Relaxed structures: amorphous SiO2/HfO2 with an oxide layer of 50% Ge and 50% Tb

Each slab has the added oxide between SiO2 below and HfO2 above. Learned potentials melted, quenched and relaxed it. DFT then relaxed only its middle, for up to 12 steps.

A slab (Ge4Hf24O110Si24Tb4), relaxed in r2SCAN:
166
Lattice="10.5 0 0 0 10.5 0 0 0 29" pbc="T T F"
O 3.287 2.171 5.13
O 3.533 9.895 5.074
O 1.272 0.677 5.163
O 3.229 7.18 5.423
O 9.991 2.781 5.517
O 2.45 4.68 5.641
Si 2.821 0.724 5.677
O 5.011 3.895 5.818
O 9.232 0.253 5.866
Si 0.002 1.269 5.924
O 7.404 2.807 5.973
Si 3.462 3.5 6.037
Si 3.416 8.642 6.105
Si 2.376 6.126 6.335
Si 8.826 3.444 6.445
O 8.62 5.064 6.544
O 0.836 6.633 6.497
Si 6.089 3.212 6.821
O 1.993 8.897 6.901
O 4.726 8.61 7.038
O 7.237 9.408 6.992
O 6.768 6.92 7.237
Si 8.752 9.887 7.166
O 3.221 0.674 7.283
O 9.786 8.64 7.338
Si 0.744 7.982 7.427
O 0.48 1.343 7.484
O 5.498 1.942 7.643
O 3.233 3.182 7.636
Si 7.53 5.58 7.66
Si 6.188 8.374 7.655
O 3.021 6.167 7.85
O 6.457 4.384 7.872
O 9.069 2.975 7.987
Si 3.953 1.817 8.185
O 8.807 0.345 8.485
Si 9.789 1.639 8.544
O 8.497 6.116 8.895
O 0.614 7.363 8.986
O 6.292 8.655 9.237
Si 3.505 5.792 9.39
O 4.926 6.522 9.48
Si 9.847 6.442 9.736
O 3.844 1.692 9.77
O 3.668 4.265 9.827
O 10.35 2.16 9.949
O 10.39 4.958 10.164
Si 5.316 7.901 10.286
O 4.025 8.771 10.565
Si 4.059 2.992 10.749
O 2.599 6.36 10.677
Si 9.936 3.498 10.801
O 8.329 3.451 10.979
O 9.579 7.481 10.952
Tb 1.95 8.712 11.015
O 5.622 3.106 11.104
O 6.214 7.291 11.517
O 1.395 0.134 11.721
Si 7.008 3.299 11.935
O 3.019 2.887 11.978
O 0.295 3.312 12.149
Si 2.931 6.192 12.338
O 4.452 5.663 12.539
O 6.933 4.818 12.613
Si 5.993 6.134 12.623
Si 9.349 7.881 12.558
Si 1.754 3.495 12.806
O 8.043 8.84 12.833
O 1.954 5.089 12.945
O 2.671 7.667 12.886
O 0.201 8.763 12.866
O 7.174 2.206 13.043
Si 0.667 10.351 13.124
O 9.282 6.543 13.365
O 5.097 9.206 13.598
O 10.003 0.68 13.747
Ge 6.659 8.652 13.926
O 6.432 6.791 14.066
O 1.983 10.382 14.236
O 1.697 2.838 14.286
Tb 8.137 1.302 14.697
Tb 8.498 5.19 14.789
Tb 3.402 8.575 14.944
O 9.227 3.158 15.108
Ge 2.267 1.39 15.155
O 7.324 9.569 15.322
O 3.947 1.453 15.482
O 5.091 4.059 15.501
O 3.226 6.491 15.587
O 0.062 5.371 15.708
O 6.65 1.768 16.241
Hf 5.141 5.925 16.196
O 5.383 7.992 16.163
Ge 5.126 2.52 16.344
Hf 0.296 3.394 16.313
O 1.118 1.432 16.453
O 1.614 8.41 16.483
O 7.264 5.624 16.578
Hf 1.44 6.345 16.809
Ge 6.333 9.338 16.84
O 2.116 4.29 16.854
O 4.998 10.25 17.42
O 9.655 3.671 17.885
Hf 1.165 9.829 17.899
O 4.615 2.918 18.037
O 4.468 5.827 17.993
O 9.889 6.609 18.003
O 7.41 9.098 18.138
O 9.818 0.002 18.17
Hf 8.186 5.408 18.382
O 2.758 0.156 18.546
Hf 2.938 4.179 18.706
O 1.811 5.925 18.824
O 7.233 3.841 19.185
O 6.952 6.617 19.32
O 1.245 8.528 19.317
O 1.52 3.023 19.357
Hf 4.498 10.355 19.388
Hf 8.435 10.175 19.492
O 6.525 0.856 19.555
Hf 5.814 2.69 19.84
Hf 10.145 3.142 19.799
Hf 5.117 6.611 19.782
Hf 0.164 7.016 19.797
O 4.343 8.428 20.089
O 9.514 5.049 20.217
O 9.169 1.489 20.291
O 4.109 1.588 20.317
O 4.215 4.791 20.265
O 9.187 8.438 20.282
O 0.102 3.181 21.924
O 5.35 3.186 21.908
O 0.102 6.683 21.925
O 5.351 6.688 21.904
O 0.1 10.18 21.922
O 5.349 10.189 21.907
O 2.824 3.186 22.106
O 8.076 3.189 22.113
O 2.821 6.686 22.101
O 8.078 6.691 22.113
O 2.822 10.183 22.103
O 8.074 10.193 22.114
Hf 3.941 1.436 22.389
Hf 9.192 1.439 22.408
Hf 3.94 4.938 22.388
Hf 9.193 4.939 22.409
Hf 3.94 8.436 22.386
Hf 9.192 8.442 22.407
Hf 1.361 3.183 23.503
Hf 6.602 3.19 23.496
Hf 1.36 6.684 23.503
Hf 6.602 6.691 23.493
Hf 1.36 10.182 23.501
Hf 6.601 10.191 23.496
O 0.069 1.433 23.877
O 2.511 1.433 23.921
O 5.311 1.443 23.864
O 7.752 1.442 23.931
O 0.065 4.932 23.881
O 2.508 4.937 23.921
O 5.309 4.943 23.863
O 7.75 4.941 23.925
O 0.065 8.44 23.88
O 2.509 8.431 23.921
O 5.309 8.441 23.86
O 7.749 8.442 23.927

A slab (Ge4Hf24O110Si24Tb4), relaxed in r2SCAN:
166
Lattice="10.5 0 0 0 10.5 0 0 0 29" pbc="T T F"
O 6.418 1.572 5.182
O 6.151 4.342 5.208
O 4.098 6.416 5.183
O 1.29 6.825 5.227
O 9.166 7.465 5.327
O 8.534 3.008 5.355
O 7.341 9.453 5.489
O 4.811 10.078 5.747
O 0.769 2.7 5.754
Si 6.956 3.012 5.751
O 10.021 4.987 5.816
Si 5.498 5.743 5.815
O 6.619 6.899 5.759
Si 6.309 0.128 5.941
Si 2.75 7.057 5.922
Si 10.364 6.546 5.957
Si 7.791 7.989 6.042
O 2.642 0.963 6.212
Si 9.867 3.431 6.162
O 2.774 8.665 6.153
Si 3.431 10.082 6.575
Si 2.055 2.389 6.71
O 3.116 3.634 6.73
O 5.06 5.32 7.322
O 2.64 6.227 7.316
O 6.863 2.955 7.384
O 6.517 0.387 7.526
O 10.346 6.828 7.568
O 8.091 8.083 7.649
O 9.66 3.035 7.737
Si 3.524 4.917 7.674
O 3.594 10.123 8.182
O 1.585 2.335 8.268
Si 6.589 1.735 8.412
Si 9.029 7.041 8.488
O 8.13 5.674 8.662
Si 0.03 2.12 8.838
O 10.285 0.477 8.95
O 5.077 2.1 8.951
O 3.568 4.404 9.214
O 9.634 8.171 9.59
O 1.627 9.103 9.557
Si 3.214 9.406 9.568
O 7.503 1.431 9.717
Si 4.739 3.43 9.79
O 4.096 8.066 9.829
Si 0.072 9.537 9.826
O 6.154 4.153 10.017
Si 7.239 5.376 10.04
O 10.214 2.841 10.273
O 6.383 6.692 10.441
O 3.614 0.109 10.582
O 8.441 4.869 10.996
O 0.728 5.073 11.01
Si 4.903 7.228 11.013
O 3.95 2.8 11.12
Si 9.913 4.182 11.205
Si 7.454 0.997 11.3
O 10.46 10.004 11.358
Si 4.237 1.198 11.549
O 4.084 5.924 11.481
O 5.851 1.126 11.758
O 7.703 9.966 11.853
Tb 2.583 4.619 11.97
O 8.526 1.728 12.215
O 5.043 8.222 12.239
O 9.861 3.98 12.849
O 3.634 0.838 12.972
Hf 9.473 10.447 12.989
Tb 5.988 9.634 13.378
O 3.105 3.494 13.842
O 0.355 1.281 13.953
O 10.491 8.958 13.996
O 7.517 8.365 14.148
Si 9.582 4.775 14.203
Hf 2.391 1.498 14.373
O 8.366 5.821 14.367
O 0.518 5.475 14.575
O 8.51 0.505 14.919
Si 7.849 7.192 15.162
O 9.168 3.584 15.306
O 2.511 10.317 15.432
Hf 4.227 3.852 15.542
O 5.504 10.038 15.535
O 3.999 1.891 15.597
O 3.017 5.514 15.645
O 6.246 3.815 15.703
Ge 0.027 8.581 15.651
Hf 9.969 1.584 15.765
Si 1.46 5.813 15.853
O 1.33 2.585 15.983
O 9.113 7.659 16.107
O 6.621 6.882 16.186
O 1.276 7.42 16.304
Ge 7.771 3.72 16.494
O 0.057 10.171 16.553
Tb 7.207 0.041 16.722
Hf 3.976 0.14 16.691
O 8.233 2.107 17.148
O 0.899 5.022 17.18
O 3.583 3.472 17.478
O 5.516 1.232 17.677
O 8.296 4.882 17.654
Hf 1.616 3.073 17.871
O 4.513 8.871 17.895
Hf 5.969 7.32 18.031
O 2.486 0.98 18.121
O 0.023 1.74 18.109
O 5.153 5.468 18.11
O 7.402 8.815 18.062
O 10.279 8.514 18.393
Hf 0.87 10.272 18.479
Tb 1.123 6.732 18.745
Ge 4.01 4.491 18.926
O 2.187 8.794 19.208
O 2.31 4.741 19.251
O 7.502 0.504 19.408
Hf 5.825 1.606 19.521
Hf 8.973 1.859 19.505
O 7.365 6.811 19.517
Hf 8.676 8.469 19.542
O 7.342 3.163 19.641
Hf 8.291 4.988 19.661
Ge 3.898 8.877 19.666
O 10.041 0.025 20.023
O 4.746 3.34 20.01
O 9.901 3.647 19.994
O 9.853 6.707 20.035
O 4.705 7.347 19.96
O 4.716 10.421 20.091
O 3.449 1.732 21.71
O 8.699 1.732 21.713
O 3.449 5.234 21.71
O 8.699 5.232 21.712
O 3.45 8.732 21.709
O 8.7 8.73 21.712
O 0.727 1.729 21.912
O 5.978 1.731 21.908
O 0.727 5.228 21.91
O 5.978 5.23 21.907
O 0.728 8.729 21.909
O 5.978 8.731 21.906
Hf 4.866 3.482 22.193
Hf 10.115 3.478 22.198
Hf 4.865 6.981 22.192
Hf 10.115 6.978 22.197
Hf 4.867 10.482 22.194
Hf 10.117 10.477 22.197
Hf 2.203 1.728 23.297
Hf 7.452 1.729 23.297
Hf 2.203 5.228 23.297
Hf 7.452 5.23 23.297
Hf 2.204 8.727 23.296
Hf 7.451 8.73 23.296
O 1.057 3.479 23.725
O 3.498 3.48 23.665
O 6.307 3.482 23.721
O 8.748 3.482 23.671
O 1.059 6.978 23.722
O 3.499 6.981 23.668
O 6.307 6.981 23.719
O 8.748 6.981 23.672
O 1.058 10.477 23.722
O 3.5 10.48 23.666
O 6.307 10.481 23.719
O 8.748 10.479 23.67

A slab (Ge4Hf24O110Si24Tb4), relaxed in r2SCAN:
166
Lattice="10.5 0 0 0 10.5 0 0 0 29" pbc="T T F"
O 2.559 4.74 5.122
O 4.433 6.752 5.135
O 5.259 4.156 5.191
O 10.474 4.151 5.458
Si 4.066 5.213 5.569
O 2.59 8.597 5.568
O 5.133 9.379 5.631
O 5.955 1.586 5.676
O 10.284 9.016 5.846
O 7.864 3.404 5.869
Si 4.122 8.143 5.974
Si 6.244 3.152 6.056
Si 1.242 4.993 6.073
O 0.971 6.608 6.104
O 7.634 10.082 6.133
Si 6.064 0.06 6.29
Si 1.165 8.214 6.276
Si 9.262 3.897 6.533
Si 8.955 9.348 6.772
O 3.843 5.244 7.168
O 9.126 5.378 7.175
O 8.441 7.936 7.346
O 5.896 3.523 7.601
O 1.379 4.453 7.625
O 4.256 7.725 7.573
O 9.848 2.943 7.748
O 5.434 0.229 7.789
O 1.408 8.662 7.809
O 6.817 6.023 7.949
Si 8.358 6.497 8.025
O 9.446 10.3 7.986
Si 3.867 6.323 8.362
Si 0.545 3.571 8.722
Si 6.134 4.733 8.663
O 2.521 6.636 9.139
Si 5.975 0.176 9.342
O 1.278 2.266 9.329
Si 1.687 8.018 9.297
O 4.885 5.593 9.35
Si 9.091 0.266 9.504
O 7.537 10.272 9.461
O 8.731 6.456 9.581
O 0.159 4.643 9.863
O 5.712 1.597 9.972
O 6.587 3.998 10.04
O 9.319 1.813 10.115
O 2.568 9.085 10.133
O 0.461 7.411 10.188
O 5.21 9.563 10.309
O 0.06 10.364 10.268
Si 10.074 6.058 10.394
Si 0.418 1.471 10.489
Si 5.661 2.925 10.884
O 4 3.224 10.971
Si 3.753 9.551 11.109
O 3.508 0.53 11.688
O 1.233 2.002 11.804
Ge 2.999 2.177 11.95
O 9.653 5.75 11.9
O 7.991 10.378 11.975
O 4.032 8.545 12.343
O 6.191 2.737 12.356
Tb 6.525 8.888 12.719
O 10.438 0.007 13.288
Si 8.805 0.1 13.326
Si 9.419 5.595 13.48
O 3.316 2.745 13.602
O 8.06 6.469 13.748
O 8.421 1.543 14.046
O 9.11 4.101 14.028
O 5.56 7.086 13.985
O 0.314 6.109 14.107
O 8.21 9.344 14.192
O 1.427 8.537 14.297
O 5.325 9.696 14.317
Hf 3.853 8.108 14.382
O 2.349 0.318 14.499
Tb 6.26 2.748 14.456
Si 0.897 10.091 14.536
Si 6.762 6.281 14.771
O 6.306 4.788 14.97
Ge 3.105 1.789 15.065
Si 1.077 7.107 15.122
Ge 9.161 2.757 15.157
O 4.786 1.345 15.441
O 2.641 6.712 15.351
O 0.156 2.503 15.901
O 0.095 10.283 15.896
O 7.211 7.121 16.103
Ge 5.285 10.177 16.133
O 7.785 2.711 16.26
O 10.493 7.372 16.292
O 4.315 8.624 16.259
Tb 8.714 9.13 16.32
O 6.932 0.013 16.639
O 2.677 2.465 16.563
Hf 0.335 1.521 17.682
O 4.667 0.086 17.833
O 9.111 0.28 17.918
O 5.515 5.469 17.937
O 1.943 0.348 18.033
O 8.97 5.547 18.022
O 1.829 5.652 18.043
Tb 3.698 7.049 18.036
O 1.775 8.193 18.027
Hf 7.419 1.758 18.128
O 5.477 2.542 18.094
Hf 7.169 6.634 18.108
Hf 0.221 6.926 18.348
Hf 3.497 1.777 18.372
O 8.705 8.12 18.351
O 9.297 2.682 18.528
O 5.971 8.123 18.635
O 1.468 2.775 18.803
Hf 5.455 4.21 19.506
Hf 8.879 4.335 19.594
Hf 2.071 4.48 19.619
Hf 1.899 9.512 19.552
Hf 5.236 9.681 19.578
Hf 9.114 9.677 19.643
O 7.209 3.139 19.714
O 7.182 0.229 19.832
O 3.719 3.225 19.761
O 3.646 8.483 19.753
O 0.168 8.321 19.904
O 0.178 0.411 20.033
O 0.172 5.454 20.039
O 3.74 5.697 20.016
O 7.22 5.683 20.012
O 3.632 0.528 20.083
O 1.93 4.512 21.706
O 5.432 4.513 21.706
O 8.933 4.512 21.705
O 1.932 9.761 21.707
O 5.43 9.762 21.707
O 8.934 9.762 21.708
O 1.932 1.787 21.9
O 5.432 1.788 21.902
O 8.929 1.788 21.899
O 1.931 7.039 21.898
O 5.432 7.039 21.901
O 8.931 7.038 21.899
Hf 0.18 0.672 22.189
Hf 3.681 0.672 22.19
Hf 7.18 0.673 22.191
Hf 0.18 5.923 22.188
Hf 3.681 5.924 22.188
Hf 7.181 5.924 22.189
Hf 1.932 3.258 23.289
Hf 5.432 3.259 23.289
Hf 8.931 3.259 23.289
Hf 1.931 8.508 23.29
Hf 5.432 8.509 23.291
Hf 8.932 8.508 23.291
O 0.18 2.111 23.712
O 3.681 2.112 23.715
O 7.181 2.111 23.718
O 0.18 4.553 23.662
O 3.68 4.553 23.662
O 7.183 4.552 23.662
O 0.182 7.36 23.714
O 3.68 7.361 23.714
O 7.182 7.36 23.716
O 0.182 9.803 23.665
O 3.681 9.802 23.666
O 7.181 9.801 23.665

A slab (Ge4Hf24O110Si24Tb4), relaxed in r2SCAN:
166
Lattice="10.5 0 0 0 10.5 0 0 0 29" pbc="T T F"
O 8.712 0.802 5.298
O 0.924 1.578 5.413
O 3.571 0.845 5.465
O 9.361 3.34 5.54
O 3.072 6.178 5.454
O 2.744 3.464 5.554
O 8.337 8.736 5.739
O 6.132 10.405 5.696
Si 9.87 1.815 5.878
O 0.664 5.128 5.861
O 8.807 6.131 5.949
O 4.128 8.732 5.924
Si 2.43 1.911 5.982
Si 7.721 10.218 6.042
Si 2.249 4.91 6.102
Si 4.583 10.281 6.223
Si 9.651 4.77 6.284
Si 3.612 7.319 6.51
Si 8.448 7.494 6.78
O 4.711 6.505 7.388
O 9.931 1.533 7.481
O 7.008 7.413 7.474
O 2.352 7.602 7.52
O 2.51 1.845 7.609
O 2.392 4.998 7.727
O 7.852 10.403 7.654
O 4.439 0.126 7.826
O 9.295 4.494 7.856
O 9.434 7.773 8.058
O 7.606 2.42 8.15
O 6.715 4.896 8.238
Si 6.062 6.389 8.249
Si 8.604 1.15 8.335
Si 3.667 1.329 8.628
Si 7.96 3.932 8.609
Si 2.115 6.365 8.559
O 4.771 2.489 9.004
O 0.746 6.564 9.35
Si 10.045 7.623 9.505
O 3.193 6.346 9.835
O 5.755 6.819 9.781
O 8.99 0.891 9.857
O 10.405 9.138 9.947
O 3.023 0.671 9.959
O 8.343 4.092 10.164
Si 4.28 3.118 10.478
O 2.691 3.526 10.601
Si 4.587 6.044 10.592
O 9.061 7.05 10.649
O 5.087 4.493 10.689
Si 9.508 10.189 10.786
O 0.084 3.359 11.325
O 8.212 9.57 11.53
Si 3.26 0.828 11.581
O 4.542 1.925 11.593
Si 9.077 3.906 11.593
O 10.461 0.224 11.937
Si 1.63 3.232 11.862
O 2.02 1.673 12.211
O 4.524 6.507 12.163
Si 9.509 6.863 12.205
O 3.449 9.924 12.326
O 7.971 3.051 12.428
O 9.22 5.291 12.492
O 0.484 7.392 12.504
Si 7.903 9.256 13.092
O 1.923 4.117 13.156
O 8.448 7.677 13.241
Tb 2.392 8.158 13.159
O 6.365 9.685 13.33
Si 10.38 0.516 13.505
Si 4.968 5.78 13.606
O 4.805 4.139 13.696
O 10.212 2.058 13.833
Hf 6.764 3.364 13.917
O 8.958 10.191 14.013
O 6.51 5.827 14.064
O 1.101 10.189 14.189
Ge 5.27 0.19 14.347
O 3.802 1.243 14.478
O 3.833 6.554 14.475
O 6.347 1.562 14.699
Tb 2.977 3.413 14.925
O 8.061 3.954 15.192
O 2.073 8.183 15.344
O 4.535 9.457 15.335
Tb 8.287 6.31 15.453
Hf 2.44 0.166 15.615
Hf 9.91 3.001 15.584
O 10.198 5.123 15.73
O 7.658 8.671 15.737
O 1.538 1.977 15.793
O 8.834 1.435 16.043
Ge 2.871 6.766 16.044
Ge 8.347 10.267 16.095
O 2.282 5.111 16.199
O 7.008 0.147 17.294
O 4.22 3.028 17.325
O 4.143 7.066 17.252
Tb 5.742 8.705 17.338
O 6.891 6.431 17.444
O 9.527 9.894 17.408
O 1.846 10.097 17.439
O 9.649 7 17.501
O 4.429 0.141 17.635
O 10.043 3.428 17.634
Hf 0.493 5.294 17.627
O 1.685 7.053 17.633
O 6.853 3.569 17.744
Hf 5.744 1.728 17.893
Hf 0.561 8.664 18.012
Ge 6.228 5.076 18.395
O 2.166 4.997 18.978
Hf 3.209 3.278 19.071
Hf 8.688 3.252 19.134
Hf 3.196 6.992 19.13
O 7.361 8.665 19.053
Hf 3.11 10.446 19.127
Hf 8.441 10.457 19.138
O 2.141 1.68 19.184
Hf 8.436 6.968 19.15
O 7.318 1.653 19.268
O 4.751 5.189 19.369
O 9.954 5.237 19.484
O 4.579 8.537 19.468
O 2.014 8.666 19.499
O 9.77 1.567 19.611
O 4.712 1.756 19.612
O 7.473 5.166 19.631
O 9.858 8.642 19.625
O 3.523 3.385 21.212
O 8.777 3.404 21.212
O 3.528 6.875 21.218
O 8.78 6.903 21.21
O 3.522 10.398 21.221
O 8.775 10.392 21.22
O 0.8 3.397 21.414
O 6.052 3.394 21.4
O 0.807 6.897 21.41
O 6.053 6.891 21.401
O 0.801 10.394 21.426
O 6.047 10.396 21.416
Hf 4.931 1.646 21.702
Hf 10.188 1.647 21.704
Hf 4.932 5.141 21.696
Hf 10.188 5.149 21.697
Hf 4.939 8.64 21.699
Hf 10.188 8.644 21.709
Hf 2.272 3.393 22.801
Hf 7.516 3.399 22.792
Hf 2.271 6.888 22.803
Hf 7.521 6.894 22.792
Hf 2.272 10.392 22.809
Hf 7.519 10.396 22.8
O 1.121 1.647 23.234
O 3.562 1.645 23.178
O 6.369 1.652 23.225
O 8.808 1.653 23.166
O 1.118 5.147 23.23
O 3.561 5.132 23.172
O 6.367 5.145 23.221
O 8.808 5.153 23.163
O 1.123 8.639 23.24
O 3.563 8.636 23.166
O 6.372 8.642 23.224
O 8.811 8.645 23.176

A slab (Ge4Hf24O110Si24Tb4), relaxed in r2SCAN:
166
Lattice="10.5 0 0 0 10.5 0 0 0 29" pbc="T T F"
O 4.519 5.859 5.081
O 6.736 7.377 5.22
O 4.384 8.617 5.183
O 4.951 3.143 5.416
O 5.227 0.574 5.618
O 8.844 5.83 5.558
Si 5.155 7.275 5.604
O 8.979 3.137 5.757
O 2.621 10.382 5.87
O 0.638 4.596 6.015
Si 4.517 4.554 6.072
Si 4.161 9.939 6.089
Si 8.043 7.101 6.155
O 9.036 8.365 6.217
O 8.569 0.456 6.263
O 1.422 2.11 6.325
Si 9.541 4.578 6.274
Si 5.426 1.963 6.433
Si 8.461 1.982 6.779
O 3.075 4.313 6.765
Si 1.598 0.597 6.906
Si 1.624 3.633 6.879
O 6.899 2.22 6.998
Si 9.264 9.726 7.053
O 0.322 10.137 7.098
O 5.689 4.797 7.179
O 5.017 7.252 7.23
O 7.51 6.721 7.652
O 4.37 9.854 7.729
O 4.508 1.939 7.787
O 9.303 4.631 7.907
Si 6.006 6.187 7.951
O 9.339 2.092 8.16
O 2.257 0.732 8.384
O 1.1 3.578 8.432
O 8.564 9.489 8.521
Si 3.866 0.668 8.57
Si 10.008 3.449 8.792
O 5.803 6.148 9.521
O 4.374 0.51 10.05
Si 9.028 9.639 10.089
O 9.997 8.376 10.317
O 9.836 0.527 10.392
O 9.754 3.231 10.4
O 6.33 2.197 10.898
O 1.352 6.674 10.901
Si 5.563 6.405 11.108
O 7.814 9.594 11.166
Si 5.11 1.257 11.281
Si 10.187 1.81 11.302
O 3.967 6.235 11.324
O 2.325 4.201 11.356
O 1.269 1.853 11.617
Si 2.478 5.785 11.648
Si 0.238 7.68 11.568
O 5.838 7.948 11.552
Tb 7.651 3.601 11.713
O 6.495 5.388 11.889
O 3.91 2.107 11.953
Si 2.485 2.804 12.138
Si 6.564 9.25 12.138
O 5.585 0.031 12.244
O 9.591 6.765 12.339
O 9.265 1.965 12.599
O 0.848 8.785 12.562
O 2.172 5.985 13.214
O 6.911 8.915 13.728
O 2.433 3.009 13.753
O 7.325 3.4 13.823
O 10.001 4.358 13.841
Ge 9.558 6.009 13.92
Tb 0.894 9.456 14.548
Si 1.88 6.626 14.63
O 8.011 6.095 14.729
Tb 9.233 2.57 14.808
O 0.278 7.044 14.811
O 1.604 0.936 15.036
O 4.279 1.334 14.97
Si 2.801 1.987 14.961
Ge 6.933 4.661 14.978
O 2.735 7.933 14.964
O 9.282 10.159 14.969
O 5.417 5.413 15.17
Ge 7.657 9.623 15.184
Tb 5.095 7.466 15.647
O 2.201 5.483 15.691
O 6.754 0.541 15.78
O 2.958 3.057 16.246
Ge 5.066 0.526 16.312
O 7.558 3.617 16.284
O 0.327 3.469 16.378
Si 1.766 4.172 16.431
O 7.094 8.428 16.362
O 4.219 9.502 16.464
O 5.025 1.511 17.83
O 4.986 7.014 17.846
O 1.972 4.53 18.024
O 1.84 9.793 18.129
O 9.058 9.808 18.132
O 8.998 2.044 18.163
O 5.426 4.213 18.177
O 9.028 4.559 18.244
O 1.888 7.311 18.21
O 9.078 7.301 18.25
Hf 7.35 3.439 18.337
O 1.884 2.073 18.409
Hf 3.616 8.652 18.43
Hf 3.692 3.19 18.5
Hf 7.412 8.629 18.465
O 5.561 9.467 18.526
Hf 0.123 3.284 18.568
Hf 0.216 8.593 18.633
Hf 5.371 5.88 19.563
Hf 1.905 0.625 19.744
Hf 8.96 0.7 19.697
Hf 8.96 5.935 19.708
Hf 1.971 5.966 19.704
Hf 5.494 0.551 19.77
O 7.174 4.851 19.835
O 0.285 4.802 19.948
O 3.641 4.757 19.867
O 3.635 10.043 19.934
O 7.075 2.063 19.967
O 7.105 7.313 20.019
O 7.34 10.044 20.021
O 3.717 7.322 20.12
O 0.18 10.017 20.069
O 0.112 2.052 20.216
O 3.844 2.057 20.15
O 0.23 7.321 20.207
O 1.947 0.929 21.837
O 5.44 0.927 21.838
O 8.934 0.927 21.838
O 1.944 6.185 21.812
O 5.437 6.18 21.816
O 8.936 6.182 21.813
O 1.944 3.455 22.022
O 5.439 3.453 22.032
O 8.94 3.452 22.027
O 1.946 8.712 22.01
O 5.449 8.71 22.013
O 8.944 8.71 22.011
Hf 0.192 2.341 22.319
Hf 3.691 2.337 22.324
Hf 7.189 2.339 22.325
Hf 0.195 7.595 22.29
Hf 3.696 7.593 22.292
Hf 7.194 7.592 22.294
Hf 1.943 4.933 23.401
Hf 5.44 4.933 23.408
Hf 8.941 4.933 23.403
Hf 1.947 10.171 23.414
Hf 5.447 10.171 23.417
Hf 8.944 10.171 23.416
O 0.194 0.966 23.789
O 3.693 0.965 23.798
O 7.189 0.967 23.799
O 0.194 3.786 23.837
O 3.688 3.783 23.844
O 7.192 3.786 23.842
O 0.191 6.225 23.762
O 3.689 6.225 23.769
O 7.189 6.226 23.77
O 0.196 9.023 23.828
O 3.697 9.021 23.828
O 7.198 9.022 23.833
